Relaxed structures from a DFT study of the reaction O-H* + CoCp2 → O-Co(C5H5)* + CpH (first ligand exchange) on hydroxylated α-Al2O3(0001), with 15.3 bridging OH per nm²

They can include metastable forms and reference structures, such as a clean host or a free molecule. Learned potentials proposed many of the starting structures, and made any amorphous part.

A slab (Al49C5CoH25O84, net moment 1 μB), relaxed in r2SCAN+rVV10 with the first 35 atoms held:
164
Lattice="12.5758 0 0 -6.2879 10.891 0 0 0 25" pbc="T T F"
Al 0.001 0 6
Al 8.085 1.556 6
Al 3.594 3.112 6
Al -0.897 4.668 6
Al 7.187 6.224 6
Al 2.696 7.78 6
Al -1.796 9.335 6
O 11.002 0.59 6.137
O 1.299 1.069 6.137
O 3.871 1.453 6.137
O 6.511 2.146 6.137
O 9.383 2.625 6.137
O -0.621 3.009 6.137
O 2.019 3.702 6.137
O 4.892 4.181 6.137
O 7.464 4.565 6.137
O -2.472 5.258 6.137
O 0.401 5.737 6.137
O 2.972 6.121 6.137
O 5.612 6.814 6.137
O -4.091 7.293 6.137
O -1.519 7.677 6.137
O 1.121 8.369 6.137
O 3.994 8.848 6.137
O 6.565 9.233 6.137
O -3.37 9.925 6.137
O -0.498 10.404 6.137
O 2.074 10.789 6.137
Al 5.391 1.038 7.002
Al 0.899 2.594 7.002
Al 8.984 4.149 7.002
Al 4.492 5.705 7.002
Al 0.001 7.261 7.002
Al -4.491 8.817 7.002
Al 3.594 10.373 7.002
Al 2.695 0.518 7.282
Al 10.78 2.073 7.282
Al 6.29 3.629 7.281
Al 1.796 5.189 7.279
Al -2.694 6.743 7.279
Al 5.39 8.298 7.281
Al 0.899 9.855 7.282
O 4.27 0.073 8.284
O 6.787 0.562 8.276
O 9.603 0.932 8.279
O -0.214 1.619 8.283
O 2.296 2.118 8.284
O 5.105 2.493 8.283
O 7.872 3.173 8.283
O 10.385 3.666 8.279
O 0.613 4.042 8.279
O 3.377 4.732 8.278
O 5.892 5.222 8.278
O 8.702 5.597 8.28
O -1.122 6.292 8.273
O 1.397 6.785 8.275
O 4.211 7.156 8.273
O 6.975 7.84 8.28
O -3.091 8.339 8.281
O -0.291 8.715 8.276
O 2.482 9.402 8.276
O 4.997 9.89 8.277
O -4.774 10.267 8.283
Al 3.592 3.116 9.15
Al -0.903 4.672 9.144
Al 7.193 6.217 9.147
Al 8.091 1.547 9.156
Al 2.697 7.786 9.157
Al -1.799 9.343 9.157
Al 6.29 10.886 9.156
Al 5.387 1.046 9.614
Al 0.896 2.59 9.61
Al 8.985 4.134 9.615
Al 4.494 5.711 9.599
Al -0.007 7.278 9.602
Al -4.484 8.808 9.613
Al 3.595 10.363 9.615
O 0.18 5.627 10.429
O 2.973 6.35 10.43
O 1.3 8.275 10.45
O 8.365 0.127 10.455
O 11.2 0.452 10.472
O 1.113 0.961 10.475
O 3.859 1.701 10.47
O 6.695 2.038 10.469
O 9.209 2.511 10.476
O -0.613 3.209 10.48
O 2.193 3.618 10.478
O 4.697 4.09 10.481
O 7.464 4.775 10.464
O -2.288 5.125 10.47
O 5.806 6.687 10.461
O 8.309 7.178 10.477
O -1.523 7.895 10.473
O 3.811 8.733 10.463
O 6.573 9.427 10.471
O -3.184 9.808 10.478
O -0.685 10.304 10.454
Al 1.758 5.273 11.315
Al 2.704 0.533 11.379
Al 10.797 2.035 11.4
Al 6.291 3.615 11.395
Al -2.671 6.727 11.386
Al 5.383 8.265 11.389
Al 0.909 9.877 11.394
Al 8.076 1.573 11.736
Al 3.57 3.172 11.72
Al -0.913 4.637 11.722
Al 7.173 6.204 11.713
Al -1.769 9.359 11.732
Al 6.289 10.838 11.731
Al 2.647 7.785 11.751
O 1.477 6.682 12.545
O 4.214 7.285 12.54
O 4.077 0.017 12.587
O 6.92 0.47 12.576
H 4.844 0.611 12.639
O 9.615 1.076 12.562
O 2.377 2.101 12.61
O 5.086 2.675 12.576
O 7.665 3.095 12.633
O -2.011 3.51 12.625
O 0.674 4.318 12.621
O 3.168 4.736 12.636
O 6.04 5.094 12.607
H 3.925 5.357 12.612
O 8.728 5.765 12.563
O -1.314 6.164 12.625
O 6.762 7.703 12.645
H 7.582 8.21 12.649
O -2.946 8.257 12.637
O -0.243 8.986 12.626
O 2.291 9.333 12.608
O 5.16 9.721 12.611
H 3.047 9.941 12.629
O -4.73 10.567 12.629
O -0.439 1.448 12.656
H 1.067 3.437 12.7
H 8.415 3.713 12.653
H -0.44 6.589 12.678
H 0.408 1.89 12.776
H 0.192 8.14 12.808
H -4.285 9.781 12.956
H 7.144 0.101 13.433
H 2.657 1.723 13.449
H 6.408 4.82 13.449
H 9.791 1.278 13.48
H 5.265 2.884 13.492
H -1.632 3.261 13.471
H 8.905 5.966 13.481
H 4.339 7.45 13.475
H -2.539 7.992 13.469
H 5.514 9.464 13.465
Co 1.935 5.601 14.041
H 2.484 8.033 15.329
H 0 7.009 15.492
C 2.252 7 15.543
C 0.916 6.45 15.612
C 3.169 5.954 15.74
H 4.247 6.031 15.723
H 0.215 4.361 15.947
C 2.415 4.739 15.877
C 1.03 5.064 15.867
H 2.83 3.751 16.015

A slab (Al49C5CoH25O84, net moment 1 μB), relaxed in r2SCAN+rVV10 with the first 35 atoms held:
164
Lattice="12.5758 0 0 -6.2879 10.891 0 0 0 25" pbc="T T F"
Al 0.001 0 6
Al 8.085 1.556 6
Al 3.594 3.112 6
Al -0.897 4.668 6
Al 7.187 6.224 6
Al 2.696 7.78 6
Al -1.796 9.335 6
O 11.002 0.59 6.137
O 1.299 1.069 6.137
O 3.871 1.453 6.137
O 6.511 2.146 6.137
O 9.383 2.625 6.137
O -0.621 3.009 6.137
O 2.019 3.702 6.137
O 4.892 4.181 6.137
O 7.464 4.565 6.137
O -2.472 5.258 6.137
O 0.401 5.737 6.137
O 2.972 6.121 6.137
O 5.612 6.814 6.137
O -4.091 7.293 6.137
O -1.519 7.677 6.137
O 1.121 8.369 6.137
O 3.994 8.848 6.137
O 6.565 9.233 6.137
O -3.37 9.925 6.137
O -0.498 10.404 6.137
O 2.074 10.789 6.137
Al 5.391 1.038 7.002
Al 0.899 2.594 7.002
Al 8.984 4.149 7.002
Al 4.492 5.705 7.002
Al 0.001 7.261 7.002
Al -4.491 8.817 7.002
Al 3.594 10.373 7.002
Al 2.693 0.519 7.281
Al 10.78 2.073 7.282
Al 6.29 3.63 7.28
Al 1.796 5.19 7.28
Al -2.694 6.743 7.279
Al 5.39 8.298 7.281
Al 0.901 9.853 7.282
O 4.271 0.071 8.285
O 6.787 0.56 8.278
O 9.601 0.931 8.279
O -0.216 1.62 8.282
O 2.295 2.116 8.283
O 5.105 2.49 8.283
O 7.871 3.173 8.282
O 10.384 3.668 8.28
O 0.613 4.042 8.279
O 3.38 4.729 8.274
O 5.893 5.222 8.277
O 8.702 5.598 8.28
O -1.122 6.294 8.275
O 1.397 6.786 8.273
O 4.214 7.157 8.272
O 6.974 7.841 8.28
O -3.094 8.341 8.28
O -0.29 8.716 8.276
O 2.482 9.401 8.278
O 4.996 9.891 8.279
O -4.777 10.268 8.283
Al 3.592 3.115 9.147
Al 7.193 6.218 9.147
Al 8.091 1.547 9.152
Al -0.902 4.672 9.151
Al 2.7 7.781 9.164
Al -1.799 9.339 9.15
Al 6.286 10.89 9.157
Al 5.387 1.042 9.612
Al 0.893 2.595 9.609
Al 8.988 4.138 9.615
Al 4.498 5.708 9.597
Al -0.008 7.276 9.606
Al -4.492 8.812 9.611
Al 3.594 10.36 9.618
O 0.188 5.629 10.429
O 2.982 6.343 10.42
O 8.362 0.118 10.462
O 11.193 0.459 10.473
O 1.103 0.966 10.474
O 3.859 1.695 10.47
O 6.695 2.031 10.47
O 9.207 2.512 10.474
O -0.613 3.219 10.48
O 2.201 3.613 10.475
O 4.705 4.083 10.477
O 7.466 4.774 10.464
O -2.284 5.132 10.471
O 5.808 6.687 10.46
O 8.306 7.181 10.474
O -1.531 7.912 10.466
O 1.303 8.265 10.452
O 3.804 8.734 10.473
O 6.566 9.431 10.473
O -3.196 9.82 10.477
O -0.686 10.304 10.461
Al 1.772 5.264 11.319
Al 2.684 0.544 11.381
Al 10.797 2.054 11.399
Al 6.296 3.613 11.392
Al -2.674 6.734 11.379
Al 5.378 8.266 11.392
Al 0.907 9.847 11.387
Al 8.074 1.566 11.725
Al 3.581 3.158 11.714
Al -0.894 4.674 11.736
Al 7.171 6.205 11.712
Al -1.808 9.383 11.719
Al 6.273 10.843 11.733
Al 2.636 7.763 11.772
O 4.224 7.287 12.537
O 4.062 0.028 12.601
O 6.935 0.446 12.6
H 4.82 0.635 12.64
O 9.611 1.088 12.567
O 2.376 2.098 12.604
O 5.098 2.654 12.573
O 7.667 3.087 12.63
O -2.002 3.538 12.627
H 8.421 3.7 12.65
O 0.682 4.301 12.617
O 3.203 4.703 12.644
O 6.043 5.088 12.607
H 3.956 5.327 12.61
O 8.728 5.77 12.559
O -1.302 6.22 12.605
O 1.542 6.619 12.552
H -0.496 6.772 12.642
O 6.761 7.704 12.646
O -2.978 8.276 12.63
O -0.284 8.892 12.558
O 2.265 9.316 12.636
O 5.15 9.724 12.614
O -4.746 10.574 12.631
O -0.452 1.454 12.66
H 1.062 3.413 12.671
H 7.588 8.199 12.651
H 3.028 9.918 12.65
H 0.394 1.893 12.794
H -4.311 9.778 12.946
H 7.297 0.159 13.441
H 2.649 1.723 13.447
H 6.414 4.817 13.45
H 9.791 1.315 13.478
H 5.263 2.894 13.484
H -1.619 3.282 13.469
H 8.911 5.953 13.48
H 4.355 7.414 13.477
H -2.576 7.978 13.452
H -0.061 9.04 13.476
H 5.505 9.464 13.466
Co 1.994 5.556 14.042
H 2.298 8.007 15.335
H -0.077 6.731 15.518
C 2.166 6.955 15.549
C 0.895 6.276 15.632
C 3.193 6.01 15.74
H 4.257 6.201 15.734
H 0.419 4.12 15.943
C 2.566 4.725 15.866
C 1.155 4.905 15.866
H 3.079 3.781 15.987

A slab (Al49C5CoH25O84, net moment 1 μB), relaxed in r2SCAN+rVV10 with the first 35 atoms held:
164
Lattice="12.5758 0 0 -6.2879 10.891 0 0 0 25" pbc="T T F"
Al 0.001 0 6
Al 8.085 1.556 6
Al 3.594 3.112 6
Al -0.897 4.668 6
Al 7.187 6.224 6
Al 2.696 7.78 6
Al -1.796 9.335 6
O 11.002 0.59 6.137
O 1.299 1.069 6.137
O 3.871 1.453 6.137
O 6.511 2.146 6.137
O 9.383 2.625 6.137
O -0.621 3.009 6.137
O 2.019 3.702 6.137
O 4.892 4.181 6.137
O 7.464 4.565 6.137
O -2.472 5.258 6.137
O 0.401 5.737 6.137
O 2.972 6.121 6.137
O 5.612 6.814 6.137
O -4.091 7.293 6.137
O -1.519 7.677 6.137
O 1.121 8.369 6.137
O 3.994 8.848 6.137
O 6.565 9.233 6.137
O -3.37 9.925 6.137
O -0.498 10.404 6.137
O 2.074 10.789 6.137
Al 5.391 1.038 7.002
Al 0.899 2.594 7.002
Al 8.984 4.149 7.002
Al 4.492 5.705 7.002
Al 0.001 7.261 7.002
Al -4.491 8.817 7.002
Al 3.594 10.373 7.002
Al 2.694 0.519 7.281
Al 10.78 2.074 7.282
Al 6.29 3.63 7.279
Al 1.796 5.19 7.28
Al -2.694 6.743 7.279
Al 5.389 8.298 7.281
Al 0.901 9.853 7.282
O 4.271 0.07 8.284
O 6.788 0.559 8.278
O 9.601 0.932 8.279
O -0.217 1.622 8.284
O 2.295 2.116 8.282
O 5.105 2.488 8.28
O 7.872 3.173 8.282
O 10.386 3.667 8.282
O 0.612 4.042 8.278
O 3.378 4.73 8.274
O 5.894 5.223 8.275
O 8.702 5.598 8.279
O -1.12 6.293 8.277
O 1.397 6.785 8.276
O 4.214 7.158 8.272
O 6.973 7.842 8.28
O -3.095 8.341 8.28
O -0.29 8.715 8.276
O 2.483 9.402 8.278
O 4.995 9.892 8.279
O -4.778 10.268 8.283
Al 3.592 3.115 9.146
Al 7.192 6.218 9.147
Al -1.799 9.338 9.149
Al 12.572 -0.001 9.157
Al 8.09 1.547 9.152
Al -0.898 4.672 9.15
Al 2.701 7.783 9.164
Al 5.385 1.043 9.611
Al 0.894 2.595 9.609
Al 8.987 4.138 9.613
Al 4.499 5.707 9.598
Al -0.004 7.272 9.611
Al -4.496 8.814 9.61
Al 3.594 10.362 9.618
O 0.195 5.619 10.438
O 2.986 6.352 10.423
O 1.303 8.271 10.448
O 8.363 0.119 10.463
O 11.192 0.461 10.474
O 1.101 0.965 10.471
O 3.856 1.694 10.467
O 6.697 2.03 10.467
O 9.209 2.513 10.475
O -0.604 3.224 10.496
O 2.191 3.61 10.473
O 4.71 4.076 10.459
O 7.465 4.775 10.461
O -2.286 5.134 10.468
O 5.804 6.686 10.463
O 8.301 7.183 10.472
O -1.532 7.912 10.465
O 3.803 8.738 10.477
O 6.563 9.43 10.473
O -3.198 9.821 10.476
O -0.688 10.304 10.461
Al 1.805 5.262 11.328
Al 2.68 0.546 11.379
Al 10.799 2.056 11.403
Al 6.293 3.612 11.388
Al -2.685 6.738 11.372
Al 5.373 8.264 11.395
Al 0.904 9.85 11.385
Al 8.075 1.566 11.725
Al 3.584 3.162 11.711
Al -0.903 4.685 11.73
Al 7.163 6.202 11.713
Al -1.812 9.388 11.718
Al 6.27 10.843 11.732
Al 2.632 7.768 11.775
O 1.513 6.634 12.527
O 4.057 0.033 12.6
O 6.935 0.446 12.598
H 4.813 0.644 12.638
O 9.613 1.092 12.57
O 2.363 2.102 12.6
O 5.099 2.646 12.567
O 7.668 3.086 12.629
O -2.001 3.545 12.63
H 8.42 3.701 12.646
O 3.175 4.677 12.603
O 6.044 5.081 12.608
O 8.723 5.772 12.556
O -1.317 6.23 12.596
H -0.528 6.807 12.622
O 4.212 7.289 12.554
O 6.754 7.702 12.647
O -2.986 8.281 12.627
O -0.289 8.893 12.558
O 2.26 9.318 12.64
O 5.149 9.726 12.619
O -4.748 10.573 12.629
O -0.443 1.463 12.655
H 0.412 1.899 12.746
O 0.664 4.332 12.692
H 3.89 5.335 12.656
H 7.581 8.199 12.651
H 3.022 9.922 12.654
H 1.083 3.459 12.774
H -4.31 9.775 12.936
H 7.292 0.159 13.441
H 2.639 1.725 13.442
H 6.43 4.802 13.442
H 9.786 1.323 13.482
H 5.256 2.902 13.476
H -1.612 3.286 13.469
H 8.909 5.956 13.476
H 4.356 7.468 13.483
H -2.587 7.981 13.45
H -0.063 9.038 13.475
H 5.517 9.47 13.467
Co 1.474 5.58 14.066
H 2.262 7.91 15.335
C 1.886 6.92 15.55
H -0.348 7.222 15.538
C 0.497 6.56 15.654
H 3.751 5.7 15.757
C 2.672 5.753 15.772
H -0.458 4.574 15.909
C 1.783 4.659 15.921
C 0.442 5.169 15.856
H 2.057 3.626 16.076

A slab (Al49C5CoH25O84, net moment 3 μB), relaxed in r2SCAN+rVV10 with the first 35 atoms held:
164
Lattice="12.5758 0 0 -6.2879 10.891 0 0 0 25" pbc="T T F"
Al 0.001 0 6
Al 8.085 1.556 6
Al 3.594 3.112 6
Al -0.897 4.668 6
Al 7.187 6.224 6
Al 2.696 7.78 6
Al -1.796 9.335 6
O 11.002 0.59 6.137
O 1.299 1.069 6.137
O 3.871 1.453 6.137
O 6.511 2.146 6.137
O 9.383 2.625 6.137
O -0.621 3.009 6.137
O 2.019 3.702 6.137
O 4.892 4.181 6.137
O 7.464 4.565 6.137
O -2.472 5.258 6.137
O 0.401 5.737 6.137
O 2.972 6.121 6.137
O 5.612 6.814 6.137
O -4.091 7.293 6.137
O -1.519 7.677 6.137
O 1.121 8.369 6.137
O 3.994 8.848 6.137
O 6.565 9.233 6.137
O -3.37 9.925 6.137
O -0.498 10.404 6.137
O 2.074 10.788 6.137
Al 5.39 1.038 7.002
Al 0.899 2.594 7.002
Al 8.984 4.149 7.002
Al 4.492 5.705 7.002
Al 0.001 7.261 7.002
Al -4.49 8.817 7.002
Al 3.594 10.373 7.002
Al 2.695 0.52 7.28
Al 10.781 2.076 7.282
Al 6.29 3.631 7.281
Al 1.795 5.186 7.281
Al -2.694 6.741 7.28
Al 5.391 8.299 7.282
Al 0.9 9.855 7.28
O 4.279 0.065 8.284
O 6.79 0.557 8.282
O 9.6 0.932 8.279
O -0.214 1.62 8.278
O 2.3 2.114 8.274
O 5.108 2.488 8.28
O 7.867 3.175 8.281
O 10.379 3.671 8.275
O 0.614 4.048 8.28
O 3.378 4.734 8.281
O 5.888 5.226 8.278
O 8.697 5.6 8.277
O -1.119 6.293 8.276
O 1.4 6.787 8.276
O 4.206 7.155 8.281
O 6.969 7.846 8.279
O -3.092 8.338 8.279
O -0.284 8.714 8.283
O 2.479 9.4 8.283
O 4.994 9.896 8.28
O -4.772 10.268 8.278
Al 3.594 3.107 9.145
Al -1.8 9.334 9.15
Al 0.007 0.002 9.154
Al 8.09 1.556 9.152
Al -0.906 4.669 9.163
Al 7.186 6.221 9.15
Al 2.696 7.778 9.15
Al 5.392 1.033 9.614
Al 0.893 2.596 9.613
Al 8.981 4.149 9.615
Al 4.489 5.705 9.612
Al -0.008 7.271 9.6
Al -4.493 8.818 9.609
Al 3.603 10.376 9.612
O 0.197 5.66 10.446
O 8.369 0.12 10.462
O 11.191 0.484 10.471
O 1.121 0.967 10.465
O 3.875 1.672 10.466
O 6.695 2.026 10.474
O 9.195 2.52 10.469
O -0.624 3.235 10.453
O 2.216 3.588 10.453
O 4.705 4.077 10.473
O 7.454 4.784 10.462
O -2.288 5.138 10.468
O 2.965 6.336 10.472
O 5.795 6.703 10.465
O 8.29 7.183 10.457
O -1.524 7.896 10.473
O 1.307 8.252 10.478
O 3.82 8.739 10.463
O 6.573 9.464 10.463
O -3.181 9.815 10.464
O -0.673 10.288 10.48
Al 1.747 5.173 11.347
Al 2.703 0.517 11.395
Al 10.786 2.089 11.394
Al 6.292 3.624 11.391
Al -2.722 6.715 11.373
Al 5.415 8.31 11.391
Al 0.925 9.848 11.372
Al -0.014 0.042 11.728
Al 8.067 1.572 11.725
Al 3.576 3.131 11.711
Al 7.146 6.239 11.724
Al 2.732 7.788 11.722
Al -1.818 9.34 11.714
Al -0.872 4.687 11.764
O 6.948 0.414 12.614
O 9.606 1.105 12.576
O -0.412 1.564 12.625
O 2.458 2.009 12.604
O 5.109 2.653 12.571
O 7.657 3.089 12.631
O -2.028 3.561 12.623
O 0.654 4.312 12.57
O 3.175 4.674 12.628
O 6.026 5.105 12.613
O 8.677 5.749 12.556
O -1.403 6.202 12.64
O 4.261 7.315 12.555
O 6.778 7.772 12.622
O -2.972 8.227 12.582
H 7.546 8.369 12.637
O -0.27 8.816 12.614
O 2.288 9.312 12.612
O 5.149 9.79 12.605
O -4.762 10.45 12.574
O -2.202 10.857 12.632
H 4.827 0.594 12.655
H 0.314 2.214 12.663
H 8.41 3.705 12.655
H 3.917 5.307 12.669
O 1.648 6.682 12.69
H -0.803 6.948 12.727
H 3.035 9.934 12.653
H 0.849 7.208 12.818
H 7.374 0.143 13.432
H -1.6 3.294 13.443
H 6.423 4.829 13.443
H 5.523 9.504 13.442
H 9.772 1.391 13.474
H 2.807 1.764 13.464
H 5.277 2.909 13.478
H 8.895 5.953 13.464
H 4.381 7.52 13.482
H -2.688 7.977 13.463
H -0.165 9.225 13.477
H -4.604 10.714 13.479
Co 1.631 4.945 14.078
H 0.97 2.599 15.924
H 3.477 3.572 15.928
C 2.569 4.157 15.938
C 1.246 3.643 15.964
H -0.727 4.673 15.982
C 0.351 4.734 15.996
C 2.492 5.577 15.962
C 1.113 5.931 15.984
H 3.327 6.261 15.999
H 0.718 6.936 16.017

A slab (Al49C5CoH25O84, net moment 3 μB), relaxed in r2SCAN+rVV10 with the first 35 atoms held:
164
Lattice="12.5758 0 0 -6.2879 10.891 0 0 0 25" pbc="T T F"
Al 0.001 0 6
Al 8.085 1.556 6
Al 3.594 3.112 6
Al -0.897 4.668 6
Al 7.187 6.224 6
Al 2.696 7.78 6
Al -1.796 9.335 6
O 11.002 0.59 6.137
O 1.299 1.069 6.137
O 3.871 1.453 6.137
O 6.511 2.146 6.137
O 9.383 2.625 6.137
O -0.621 3.009 6.137
O 2.019 3.702 6.137
O 4.892 4.181 6.137
O 7.464 4.565 6.137
O -2.472 5.258 6.137
O 0.401 5.737 6.137
O 2.972 6.121 6.137
O 5.612 6.814 6.137
O -4.091 7.293 6.137
O -1.519 7.677 6.137
O 1.121 8.369 6.137
O 3.994 8.848 6.137
O 6.565 9.233 6.137
O -3.37 9.925 6.137
O -0.498 10.404 6.137
O 2.074 10.789 6.137
Al 5.391 1.038 7.002
Al 0.899 2.594 7.002
Al 8.984 4.149 7.002
Al 4.492 5.705 7.002
Al 0.001 7.261 7.002
Al -4.491 8.817 7.002
Al 3.594 10.373 7.002
Al 2.695 0.518 7.282
Al 10.78 2.074 7.281
Al 6.289 3.63 7.28
Al 1.797 5.189 7.28
Al -2.694 6.743 7.279
Al 5.389 8.299 7.281
Al 0.9 9.853 7.281
O 4.274 0.066 8.282
O 6.788 0.558 8.277
O 9.599 0.933 8.278
O -0.214 1.621 8.281
O 2.297 2.118 8.284
O 5.106 2.489 8.28
O 7.868 3.176 8.28
O 10.381 3.67 8.276
O 0.617 4.043 8.28
O 3.378 4.731 8.28
O 5.89 5.225 8.28
O 8.698 5.6 8.278
O -1.117 6.289 8.274
O 1.4 6.783 8.277
O 4.209 7.156 8.278
O 6.97 7.844 8.281
O -3.094 8.339 8.277
O -0.286 8.713 8.276
O 2.48 9.401 8.279
O 4.993 9.894 8.278
O -4.774 10.269 8.28
Al 3.596 3.113 9.149
Al -0.899 4.667 9.143
Al 8.087 1.552 9.15
Al 7.189 6.222 9.15
Al 2.698 7.781 9.161
Al -1.797 9.332 9.152
Al -6.287 10.889 9.152
Al 5.388 1.034 9.61
Al 0.898 2.596 9.616
Al 8.979 4.147 9.61
Al 4.492 5.707 9.605
Al -0.003 7.266 9.607
Al -4.494 8.816 9.613
Al 3.591 10.368 9.614
O 0.201 5.626 10.444
O 8.36 0.121 10.462
O 11.187 0.476 10.468
O 1.115 0.966 10.471
O 3.864 1.675 10.463
O 6.694 2.031 10.464
O 9.195 2.518 10.466
O -0.625 3.227 10.46
O 2.204 3.602 10.492
O 4.701 4.075 10.473
O 7.461 4.788 10.463
O -2.292 5.141 10.465
O 2.981 6.337 10.457
O 5.795 6.701 10.469
O 8.301 7.186 10.467
O -1.523 7.898 10.459
O 1.305 8.259 10.454
O 3.802 8.742 10.471
O 6.563 9.456 10.465
O -3.188 9.809 10.471
O -0.686 10.297 10.465
Al 2.695 0.508 11.39
Al 10.778 2.068 11.388
Al 6.296 3.623 11.379
Al 1.77 5.225 11.37
Al -2.684 6.736 11.389
Al 5.381 8.298 11.385
Al 0.902 9.849 11.382
Al 12.554 0.02 11.724
Al 8.062 1.572 11.724
Al 3.57 3.107 11.717
Al -0.921 4.673 11.71
Al 7.169 6.248 11.719
Al -1.813 9.348 11.726
Al 2.637 7.77 11.753
O 6.933 0.443 12.606
H 4.832 0.585 12.646
O 9.602 1.095 12.566
O -0.425 1.539 12.631
O 2.454 1.999 12.625
O 5.119 2.646 12.556
O 7.658 3.098 12.626
O -2.047 3.55 12.607
O 0.626 4.197 12.571
O 6.026 5.115 12.596
H 4.113 5.181 12.552
O 8.706 5.764 12.569
O -1.302 6.196 12.62
O 1.582 6.61 12.611
H -0.519 6.778 12.641
O 4.217 7.335 12.587
O 6.763 7.765 12.627
O -2.932 8.212 12.616
H 7.515 8.38 12.649
O -0.267 8.872 12.552
O 2.264 9.318 12.63
O 5.144 9.779 12.615
H 3.026 9.921 12.645
O -4.768 10.433 12.571
O -2.218 10.872 12.627
H 0.321 2.162 12.663
H 8.411 3.713 12.651
O 3.282 4.668 12.662
H 7.319 0.145 13.433
H 2.856 1.7 13.444
H -1.656 3.268 13.437
H 6.384 4.84 13.443
H -2.524 7.923 13.436
H 5.553 9.492 13.435
H 9.776 1.339 13.474
H 5.307 2.857 13.47
H 0.668 4.556 13.464
H 8.869 6.026 13.475
H 4.366 7.661 13.475
H -0.054 9.045 13.468
H -4.603 10.69 13.478
Co 2.473 5.879 14.1
C 3.653 5.899 15.931
H 4.732 5.945 15.916
C 2.767 7.017 15.939
H 3.053 8.059 15.926
H 3.234 3.707 15.965
C 2.863 4.721 15.982
C 1.498 5.103 16.011
C 1.439 6.518 16.003
H 0.537 7.112 15.986
H 0.653 4.432 16.053
